Relaxed structures from a DFT study of these cases:
- dimethylbis(methylcyclopentadienyl)hafnium adsorbed on amorphous TiO2 with 4.1 OH per nm²
- the reaction O-H* + Hf(MeCp)2Me2 → O-Hf(MeCp)2Me* + CH4 (Hf(MeCp)2Me2 = dimethylbis(methylcyclopentadienyl)hafnium) on amorphous TiO2 with 4.1 OH per nm²
- the reaction Hf(MeCp)2Me2 → Hf(MeCp)2Me* + Me* (Hf(MeCp)2Me2 = dimethylbis(methylcyclopentadienyl)hafnium) on amorphous TiO2 with 4.1 OH per nm²
- the reaction O-H* + Hf(MeCp)2Me2 → O-Hf(MeCp)Me2* + MeCpH (Hf(MeCp)2Me2 = dimethylbis(methylcyclopentadienyl)hafnium) on amorphous TiO2 with 4.1 OH per nm²

They can include metastable forms and reference structures, such as a clean host or a free molecule. Learned potentials proposed many of the starting structures, and made any amorphous part.

A slab (C14H26HfO75Ti36), relaxed in r2SCAN+rVV10 with the first 47 atoms held:
152
Lattice="13 0 0 -6.5 11.2583 0 0 0 35" pbc="T T F"
O 7.145 3.862 6
O -3.152 5.491 6.403
O 4.19 3.112 6.476
O 3.922 0.177 6.751
Ti 8.773 4.061 6.781
O -2.293 8.465 6.923
O 9.6 2.466 7.042
Ti 5.65 3.967 7.069
Ti -2.344 6.75 7.476
Ti 3.905 1.723 7.724
O 5.365 5.664 7.66
Ti -2.189 10.043 7.885
O -0.652 6.258 7.987
Ti 9.406 1.253 8.396
O 8.118 4.448 8.43
O 4.618 8.38 8.356
O 4.009 11.092 8.418
O 5.609 2.754 8.466
O 7.615 0.843 8.588
O 2.293 1.978 8.579
O -0.467 9.516 8.633
O -3.709 9.711 8.83
Ti 5.281 6.845 9.042
O 4.681 0.531 9.054
O -3.212 6.684 9.059
O 7.301 7.459 9.077
O 1.489 4.777 9.332
O 6.505 10.214 9.358
Ti 4.756 9.804 9.48
Ti 6.247 1.338 9.596
Ti 8.244 5.801 9.605
Ti 0.102 5.889 9.558
Ti -5.104 9.102 9.731
O 9.808 2.031 9.945
O 3.756 6.204 9.909
Ti 1.299 1.832 10.098
Ti 0.307 9.35 10.187
O 2.165 9.78 10.227
O -0.526 1.768 10.281
O 6.402 5.481 10.282
O 0.693 7.411 10.531
Ti 2.87 4.807 10.566
O -1.097 5.112 10.661
O 4.293 3.589 10.766
O 5.373 8.192 10.752
O -0.17 11.157 10.923
O 1.778 0.325 10.963
O 6.766 2.563 11.094
Ti 10.988 1.437 11.203
O 8.906 5.033 11.15
O -1.395 8.976 11.236
O 1.807 3.081 11.342
O 4.398 10.729 11.282
Ti 5.805 4.259 11.448
O -4.401 8.787 11.432
Ti -2.453 4.965 11.845
Ti 2.674 10.115 11.939
O 1.964 5.515 12.104
O 8.776 0.706 12.156
O 10.688 3.07 12.165
Ti 1.502 7.294 12.273
Ti 5.051 7.496 12.349
Ti -2.821 8.573 12.317
O 4.666 5.576 12.374
O 3.126 8.132 12.355
O 0.948 9.319 12.408
O -2.484 6.762 12.525
Ti 2.148 0.06 12.72
Ti 7.427 1.775 12.676
Ti -0.74 10.313 12.685
O -2.703 10.6 12.745
O 6.772 6.971 12.971
O 11.918 1.21 13.081
Ti 1.867 3.372 13.213
O 6.312 3.895 13.332
O 6.288 0.659 13.526
O 5.419 8.965 13.471
O 2.138 1.624 13.58
O -5.629 10.344 13.607
O -2.201 4.782 13.821
O 0.386 6.867 13.755
Ti -1.463 3.03 13.891
O -1.177 9.009 13.875
Ti 5.43 10.824 13.895
O 0.266 3.679 13.962
H 0.358 5.922 13.981
O -3.844 8.185 14.028
Ti 7.27 8.35 13.988
O 3.502 10.547 14.044
O 8.325 2.544 14.151
O 3.245 3.995 14.235
Ti 4.76 4.934 14.199
Ti -2.999 6.462 14.437
O 4.348 6.662 14.695
H 7.126 0.365 14.993
O 8.461 5.604 14.989
Ti 7.455 4.132 15.051
H -3.079 9.964 15.163
O 1.364 8.986 15.273
O 10.757 2.446 15.385
Ti -0.255 8.056 15.382
Ti 2.723 10.077 15.632
O 5.798 11.177 15.64
O 7.797 0.335 15.71
H 4.627 1.046 15.674
O 5.84 4.601 15.706
O -1.894 7.042 15.659
O 6.717 8.063 15.685
Ti 9.048 1.879 15.815
C -3.343 10.658 15.946
H -6.3 11.071 15.981
Ti 4.998 7.57 16.142
C 3.818 0.609 16.245
H 1.758 6.429 16.229
H 0.22 5.508 16.327
C 0.691 6.484 16.458
O 3.917 8.972 16.46
O 8.169 3.213 16.554
H -0.111 10.167 16.598
H 10.825 0.346 16.826
O 9.851 0.364 16.824
O -0.724 9.433 16.787
C -4.331 10.442 16.936
H -4.986 9.584 16.989
C 3.229 1.181 17.4
H 2.937 3.283 17.418
H 5.386 5.64 17.442
H 0.567 6.798 17.503
O 5.034 6.528 17.615
H 8.342 7.309 17.624
C 2.228 0.282 17.844
H 4.578 2.795 17.825
C 3.527 2.533 17.953
H 6.126 1.07 18.083
Hf -2.192 10.177 18.079
H -1.911 7.038 18.182
H 1.585 0.436 18.7
C 8.259 7.648 18.658
H 7.41 8.329 18.728
C 5.745 0.428 18.886
C -2.166 7.81 18.896
H 3.276 2.603 19.012
C -3.479 8.27 19.157
H 8.015 6.774 19.269
H 0.103 11.181 19.345
H 5.331 1.097 19.647
H -0.183 8.443 19.689
C -1.258 8.546 19.694
C -3.367 9.324 20.105
C -2 9.482 20.448
H -4.195 9.877 20.524
H -1.597 10.204 21.14

A slab (C8H18HfO75Ti36), relaxed in r2SCAN+rVV10 with the first 47 atoms held:
138
Lattice="13 0 0 -6.5 11.2583 0 0 0 35" pbc="T T F"
O 7.145 3.862 6
O -3.152 5.491 6.403
O 4.19 3.112 6.476
O 3.922 0.177 6.751
Ti 8.773 4.061 6.781
O -2.293 8.465 6.923
O 9.6 2.466 7.042
Ti 5.65 3.967 7.069
Ti -2.344 6.75 7.475
Ti 3.905 1.723 7.724
O 5.365 5.664 7.66
Ti -2.189 10.043 7.885
O -0.652 6.258 7.987
Ti 9.406 1.253 8.396
O 8.118 4.448 8.43
O 4.618 8.38 8.356
O 4.009 11.092 8.418
O 5.609 2.754 8.466
O 7.615 0.843 8.588
O 2.293 1.978 8.579
O -0.467 9.516 8.633
O -3.709 9.711 8.83
Ti 5.281 6.845 9.042
O 4.681 0.531 9.054
O -3.212 6.684 9.059
O 7.301 7.459 9.077
O 1.489 4.777 9.332
O 6.505 10.214 9.357
Ti 4.756 9.804 9.48
Ti 6.247 1.338 9.596
Ti 8.244 5.801 9.605
Ti 0.101 5.889 9.558
Ti -5.105 9.102 9.731
O 9.809 2.031 9.945
O 3.756 6.204 9.909
Ti 1.299 1.832 10.098
Ti 0.307 9.35 10.187
O 2.165 9.78 10.227
O -0.526 1.768 10.281
O 6.402 5.481 10.282
O 0.693 7.411 10.531
Ti 2.87 4.807 10.566
O -1.097 5.112 10.661
O 4.293 3.589 10.766
O 5.373 8.192 10.752
O -0.17 11.157 10.923
O 1.778 0.325 10.963
O 6.79 2.589 11.054
Ti 10.986 1.415 11.191
O 8.91 5.039 11.153
O 1.808 3.079 11.344
O -1.364 8.974 11.318
O 4.395 10.72 11.272
O -4.419 8.732 11.434
Ti 5.808 4.263 11.451
Ti -2.447 4.945 11.836
Ti 2.653 10.149 11.963
O 8.766 0.731 12.148
O 10.709 3.049 12.146
O 1.965 5.513 12.107
Ti 1.518 7.3 12.296
Ti -2.863 8.558 12.303
O 4.699 5.594 12.395
Ti 5.08 7.5 12.36
O 3.134 8.119 12.365
O 0.945 9.357 12.437
O -2.43 6.755 12.528
Ti -0.755 10.419 12.645
Ti 2.154 0.086 12.734
Ti 7.454 1.879 12.673
O -2.714 10.553 12.744
O 6.831 6.99 12.924
O 11.93 1.162 13.081
Ti 1.901 3.398 13.217
O 6.365 3.886 13.311
O 6.213 0.803 13.41
O 5.465 8.947 13.516
O 2.215 1.646 13.579
O -5.596 10.356 13.626
O -2.171 4.75 13.793
Ti -1.447 3.005 13.869
O 0.487 6.928 13.85
Ti 5.422 10.796 13.908
O 0.285 3.628 13.958
H 0.226 6 13.964
O -3.732 8.186 14.045
Ti 7.351 8.347 13.96
O 3.48 10.464 13.97
O 8.409 2.587 14.129
O -1.04 9.306 14.109
O 3.276 4.045 14.227
Ti 4.818 4.949 14.226
Ti -2.904 6.434 14.436
O 4.437 6.686 14.745
H 7.074 0.364 14.815
O 8.578 5.563 15.02
Ti 7.542 4.102 15.087
O 7.822 0.287 15.438
O 10.82 2.35 15.359
Ti -0.321 8.284 15.39
O -1.615 6.876 15.543
O 1.48 8.76 15.5
O 6.843 7.935 15.617
Ti 2.686 10.067 15.592
O 5.909 4.59 15.698
O 5.642 11.211 15.678
H 11.962 0.907 15.822
Ti 9.079 1.766 15.812
Ti 5.127 7.615 16.163
O 4.096 9.115 16.469
O 8.205 3.119 16.555
O 9.736 0.271 16.781
O -0.781 9.05 16.967
H -5.593 9.923 17.144
H 5.371 5.63 17.443
H -1.638 8.923 17.384
H -0.131 1.765 17.46
O 5.067 6.539 17.601
C 6.802 9.626 18.004
Hf 4.798 10.644 17.985
H 6.997 8.573 18.212
C -0.81 1.443 18.259
H 11.43 2.227 18.361
H 1.8 10.279 18.848
H -5.814 10.177 18.879
H 3.29 8.049 19.059
H -0.218 1.476 19.181
C 2.753 10.194 19.351
C 3.535 9.022 19.459
H 9.644 1.018 20.039
H 5.791 7.488 19.982
C 3.456 11.245 19.979
C 4.715 9.327 20.182
C 4.666 10.711 20.485
C 5.728 8.342 20.656
H 6.719 8.787 20.744
H 11.926 0.004 21.019
H 5.444 7.969 21.644

A slab (C8H18HfO75Ti36), relaxed in r2SCAN+rVV10 with the first 47 atoms held:
138
Lattice="13 0 0 -6.5 11.2583 0 0 0 35" pbc="T T F"
O 7.145 3.862 6
O -3.152 5.491 6.403
O 4.19 3.112 6.476
O 3.922 0.177 6.751
Ti 8.773 4.061 6.781
O -2.293 8.465 6.923
O 9.6 2.466 7.042
Ti 5.65 3.967 7.069
Ti -2.344 6.75 7.476
Ti 3.905 1.723 7.724
O 5.365 5.664 7.66
Ti -2.189 10.043 7.885
O -0.652 6.258 7.987
Ti 9.406 1.253 8.396
O 8.118 4.448 8.43
O 4.618 8.38 8.356
O 4.009 11.092 8.418
O 5.609 2.754 8.466
O 7.615 0.843 8.588
O 2.293 1.978 8.579
O -0.467 9.516 8.633
O -3.709 9.711 8.83
Ti 5.281 6.845 9.042
O 4.681 0.531 9.054
O -3.212 6.684 9.059
O 7.301 7.459 9.077
O 1.489 4.777 9.332
O 6.505 10.214 9.358
Ti 4.756 9.804 9.48
Ti 6.247 1.338 9.596
Ti 8.244 5.801 9.605
Ti 0.102 5.889 9.558
Ti -5.104 9.102 9.731
O 9.808 2.031 9.945
O 3.756 6.204 9.909
Ti 1.299 1.832 10.098
Ti 0.307 9.35 10.187
O 2.165 9.78 10.227
O -0.526 1.768 10.281
O 6.402 5.481 10.282
O 0.693 7.411 10.531
Ti 2.87 4.807 10.566
O -1.097 5.112 10.661
O 4.293 3.589 10.766
O 5.373 8.192 10.752
O -0.17 11.157 10.923
O 1.778 0.325 10.963
O 6.791 2.59 11.053
Ti 10.986 1.414 11.19
O 8.909 5.039 11.152
O 1.808 3.079 11.344
O -1.364 8.972 11.321
O 4.395 10.72 11.27
O -4.422 8.734 11.434
Ti 5.807 4.264 11.452
Ti -2.448 4.945 11.835
Ti 2.656 10.146 11.963
O 8.768 0.728 12.149
O 10.709 3.049 12.145
O 1.965 5.514 12.105
Ti 1.519 7.3 12.295
Ti -2.865 8.558 12.302
O 4.698 5.597 12.392
Ti 5.082 7.502 12.362
O 3.135 8.121 12.365
O 0.946 9.356 12.437
O -2.432 6.756 12.527
Ti -0.754 10.417 12.648
Ti 2.155 0.086 12.735
Ti 7.456 1.876 12.669
O -2.714 10.55 12.746
O 6.831 6.991 12.927
O 11.931 1.161 13.081
Ti 1.902 3.398 13.216
O 6.361 3.891 13.312
O 6.211 0.804 13.407
O 5.47 8.952 13.514
O 2.218 1.646 13.578
O -5.592 10.358 13.633
O -2.17 4.751 13.791
O 0.486 6.926 13.849
Ti -1.447 3.007 13.867
Ti 5.426 10.8 13.917
O 0.286 3.629 13.957
H 0.224 5.998 13.961
O -3.732 8.187 14.044
Ti 7.351 8.348 13.964
O 3.486 10.465 13.974
O 8.407 2.59 14.122
O -1.032 9.315 14.12
O 3.274 4.049 14.226
Ti 4.815 4.954 14.225
Ti -2.904 6.434 14.435
O 4.433 6.692 14.741
H 7.073 0.359 14.81
O 8.578 5.563 15.019
Ti 7.538 4.104 15.083
O 7.824 0.285 15.43
O 10.817 2.355 15.356
Ti -0.31 8.279 15.389
O -1.613 6.877 15.539
O 1.492 8.756 15.491
O 6.839 7.938 15.62
Ti 2.692 10.067 15.594
O 5.907 4.596 15.697
O 5.646 11.222 15.686
H 11.961 0.918 15.823
Ti 9.074 1.768 15.804
Ti 5.121 7.616 16.163
O 8.198 3.117 16.549
O 4.103 9.122 16.477
O 9.734 0.28 16.777
O -0.75 9.023 16.982
H -5.614 9.855 17.146
H -0.204 1.833 17.447
H 5.376 5.627 17.43
H -1.599 8.885 17.411
O 5.067 6.532 17.595
C 6.782 9.634 18.027
Hf 4.788 10.676 17.996
C -0.812 1.468 18.284
H 6.927 8.582 18.287
H 11.435 2.238 18.488
H 2.058 9.292 18.678
H -5.784 10.205 18.862
H -0.143 1.46 19.153
C 2.875 9.699 19.259
H 8.815 0.583 19.473
H 4.235 7.948 19.504
C 4.017 8.989 19.7
C 3.004 11.038 19.686
C 4.848 9.879 20.422
C 4.224 11.153 20.392
H 6.601 8.677 20.722
H 11.111 0.794 20.845
C 6.085 9.522 21.176
H 6.78 10.361 21.231
H 5.825 9.243 22.201

A slab (C14H26HfO75Ti36), relaxed in r2SCAN+rVV10 with the first 47 atoms held:
152
Lattice="13 0 0 -6.5 11.2583 0 0 0 35" pbc="T T F"
O 7.145 3.862 6
O -3.152 5.491 6.403
O 4.19 3.112 6.476
O 3.922 0.177 6.751
Ti 8.773 4.061 6.781
O -2.293 8.465 6.923
O 9.6 2.466 7.042
Ti 5.65 3.967 7.07
Ti -2.344 6.75 7.476
Ti 3.905 1.723 7.724
O 5.365 5.664 7.66
Ti -2.189 10.043 7.885
O -0.652 6.258 7.987
Ti 9.406 1.253 8.396
O 8.118 4.448 8.43
O 4.618 8.38 8.356
O 4.009 11.092 8.418
O 5.609 2.754 8.466
O 7.615 0.843 8.588
O 2.293 1.978 8.579
O -0.467 9.516 8.633
O -3.709 9.711 8.83
Ti 5.281 6.845 9.042
O 4.681 0.531 9.054
O -3.212 6.684 9.059
O 7.301 7.459 9.077
O 1.489 4.777 9.332
O 6.505 10.214 9.358
Ti 4.756 9.804 9.48
Ti 6.247 1.338 9.596
Ti 8.244 5.801 9.605
Ti 0.102 5.889 9.558
Ti -5.104 9.102 9.731
O 9.808 2.031 9.946
O 3.756 6.204 9.909
Ti 1.299 1.832 10.098
Ti 0.307 9.35 10.187
O 2.165 9.78 10.227
O -0.526 1.768 10.281
O 6.402 5.481 10.282
O 0.693 7.411 10.531
Ti 2.87 4.807 10.566
O -1.097 5.112 10.661
O 4.293 3.589 10.766
O 5.373 8.192 10.752
O -0.17 11.157 10.923
O 1.778 0.325 10.963
O 6.781 2.568 11.069
Ti 10.99 1.43 11.203
O 8.903 5.043 11.155
O 1.807 3.077 11.344
O -1.395 8.993 11.258
O 4.394 10.724 11.292
Ti 5.811 4.255 11.444
O -4.388 8.767 11.432
Ti -2.451 4.953 11.839
Ti 2.654 10.135 11.964
O 1.955 5.512 12.103
O 8.757 0.726 12.158
O 10.691 3.062 12.153
Ti 1.509 7.292 12.299
Ti -2.831 8.577 12.333
O 4.689 5.575 12.371
Ti 5.076 7.488 12.355
O 3.119 8.122 12.351
O 0.926 9.363 12.434
O -2.442 6.768 12.529
Ti -0.761 10.435 12.604
Ti 2.13 0.076 12.729
Ti 7.448 1.857 12.689
O -2.708 10.624 12.735
O 6.805 6.967 12.98
O 11.914 1.202 13.075
Ti 1.875 3.386 13.21
O 6.352 3.873 13.314
O 6.247 0.747 13.468
O 5.441 8.929 13.483
O 2.157 1.632 13.603
O -5.622 10.337 13.604
O -2.181 4.761 13.79
Ti -1.45 2.998 13.886
O 0.505 6.925 13.872
O -1.2 9.121 13.904
Ti 5.383 10.78 13.859
O 0.277 3.65 13.986
H 0.255 5.996 14.004
Ti 7.306 8.339 14.02
O 3.456 10.456 13.992
O 8.393 2.591 14.137
O -3.784 8.174 14.065
O 3.27 4.002 14.197
Ti 4.793 4.946 14.195
Ti -2.913 6.442 14.437
O 4.345 6.659 14.683
H 7.107 0.361 14.958
O 8.564 5.592 15.017
Ti 7.511 4.149 15.068
Ti -0.426 8.322 15.304
O 10.789 2.42 15.392
O 1.362 8.853 15.452
O 7.862 0.324 15.574
O -1.621 6.87 15.564
Ti 2.699 10.013 15.631
O 5.676 11.067 15.588
H 3.853 1.956 15.701
O 5.91 4.7 15.673
O 6.743 8.004 15.687
Ti 9.072 1.854 15.802
H -3.455 10.527 15.983
H 6.537 11.175 16.048
H 1.561 1.526 16.132
Ti 5.019 7.536 16.155
O 3.949 8.952 16.431
O 8.189 3.186 16.546
H 1.788 3.674 16.592
C 4.21 2.198 16.692
O -0.999 9.334 16.691
O 9.807 0.309 16.828
C 1.564 0.72 16.85
C -4.148 10.79 16.771
H 10.777 0.255 16.879
H 2.861 5.04 16.853
H 5.9 0.776 16.954
C 2.511 4.1 17.289
C 5.293 1.574 17.353
H -0.592 9.747 17.456
C 3.657 3.177 17.557
H 5.323 5.626 17.602
O 4.973 6.528 17.645
H 8.326 7.889 17.721
H -2.992 8.425 17.67
C -4.438 9.986 17.902
C 0.823 0.666 18.058
C -3.956 8.598 18.146
H 1.991 4.353 18.215
H 0.158 1.431 18.43
Hf 3.245 0.938 18.63
C 5.437 2.179 18.623
C 4.432 3.161 18.748
C -5.36 10.705 18.699
H -3.866 8.386 19.212
H -1.687 9.824 19.231
H 6.174 1.924 19.367
H 4.255 3.789 19.608
H -5.749 10.374 19.651
C -2.088 10.678 19.786
H 1.779 2.848 20.227
C 2.316 1.914 20.419
H -1.268 11.111 20.365
H -2.8 10.25 20.504
H 1.615 1.24 20.923
H 3.114 2.153 21.132
